Relaxed point defects in Nb2C (P-3m1)

Each is one defect in a periodic cell, named by the atoms that it adds and removes. Nearby atoms may have rearranged, and its site needn't be the most stable one. Unless it was free, the lattice is the bulk crystal's, which may come from another functional.

P in place of one Nb atom (C18Nb35P), relaxed in r2SCAN:
54
Lattice="-9.3998 0 0 4.6999 -8.1405 0 0 0 9.9658" pbc="T T T"
C 1.554 -2.721 -0.001
Nb -1.654 -6.336 1.208
Nb 1.59 -6.32 1.201
Nb -6.285 -3.688 1.204
Nb -3.181 -3.692 1.208
Nb -7.902 -0.886 1.204
Nb -4.719 -0.916 1.223
Nb -1.545 -0.89 1.201
Nb -0.03 -3.635 1.263
P -4.391 -6.153 2.014
Nb 0.014 -7.221 3.716
Nb 3.173 -7.213 3.719
Nb -1.557 -4.517 3.738
Nb 1.58 -4.511 3.728
Nb -6.249 -1.799 3.723
Nb -3.113 -1.804 3.716
Nb 0.017 -1.803 3.728
Nb -3.09 -7.241 3.818
Nb -4.683 -4.482 3.818
C -4.684 -8.131 4.991
C 1.588 -8.128 4.951
C -6.25 -5.418 4.991
C -3.116 -5.417 5.029
C 0.015 -5.424 4.97
C -7.815 -2.703 4.971
C -4.678 -2.67 4.999
C -1.557 -2.702 4.97
C -6.218 -0.003 4.999
Nb -4.693 -6.328 6.24
Nb -1.539 -6.323 6.241
Nb 1.586 -6.324 6.212
Nb -6.26 -3.601 6.23
Nb -3.111 -3.598 6.241
Nb 0.014 -3.61 6.195
Nb -7.815 -0.907 6.23
Nb -4.67 -0.888 6.214
Nb -1.55 -0.892 6.212
Nb -3.188 -7.237 8.709
Nb -0.016 -7.248 8.721
Nb 3.147 -7.228 8.723
Nb -4.728 -4.569 8.709
Nb -1.558 -4.518 8.694
Nb 1.516 -4.515 8.676
Nb -0.018 -1.857 8.676
Nb -6.277 -1.815 8.721
Nb -3.152 -1.817 8.721
C -3.104 -5.41 9.84
C 3.044 -5.403 9.871
C -0.024 -0.089 9.871
C -0.019 -5.442 9.961
C -4.721 -2.736 9.957
C -1.589 -2.723 9.962
C -6.297 -0.008 9.956
C -3.139 -0.003 9.958

P in place of one C atom (C17Nb36P), relaxed in r2SCAN:
54
Lattice="-9.3998 0 0 4.6999 -8.1405 0 0 0 9.9658" pbc="T T T"
C -3.125 -5.412 0
C 0 -5.427 0
C 3.125 -5.412 0
C -4.7 -2.713 0
C -1.575 -2.729 0
C 1.575 -2.729 0
C -6.249 0 0
C -3.151 0 0
P 0 0 0
Nb -1.561 -6.328 1.248
Nb 1.561 -6.328 1.248
Nb -6.264 -3.617 1.249
Nb -3.136 -3.617 1.249
Nb 0 -3.624 1.248
Nb -4.7 -0.907 1.249
Nb -4.7 -6.212 1.317
Nb -7.73 -0.964 1.317
Nb -1.67 -0.964 1.317
Nb -3.131 -7.234 3.744
Nb 0 -7.243 3.725
Nb 3.131 -7.234 3.744
Nb -1.572 -4.519 3.725
Nb 1.572 -4.519 3.725
Nb 0 -1.812 3.744
Nb -4.7 -4.515 3.752
Nb -6.26 -1.813 3.752
Nb -3.139 -1.813 3.752
C -3.131 -5.423 4.983
C 0 -5.427 4.964
C 3.131 -5.423 4.983
C -4.7 -2.713 5.002
C -1.569 -2.718 4.983
C 1.569 -2.718 4.983
C -6.261 0 4.983
C -3.138 0 4.983
C 0 0 4.983
Nb -4.7 -6.328 6.222
Nb -1.561 -6.328 6.214
Nb 1.561 -6.328 6.214
Nb -6.272 -3.621 6.24
Nb -3.127 -3.621 6.24
Nb 0 -3.625 6.214
Nb -7.831 -0.906 6.222
Nb -4.7 -0.898 6.24
Nb -1.569 -0.906 6.222
Nb -3.03 -7.176 8.649
Nb 3.03 -7.176 8.649
Nb 0 -1.928 8.649
Nb 0 -7.233 8.717
Nb -4.7 -4.516 8.718
Nb -1.564 -4.524 8.717
Nb 1.564 -4.524 8.717
Nb -6.261 -1.812 8.718
Nb -3.139 -1.812 8.718
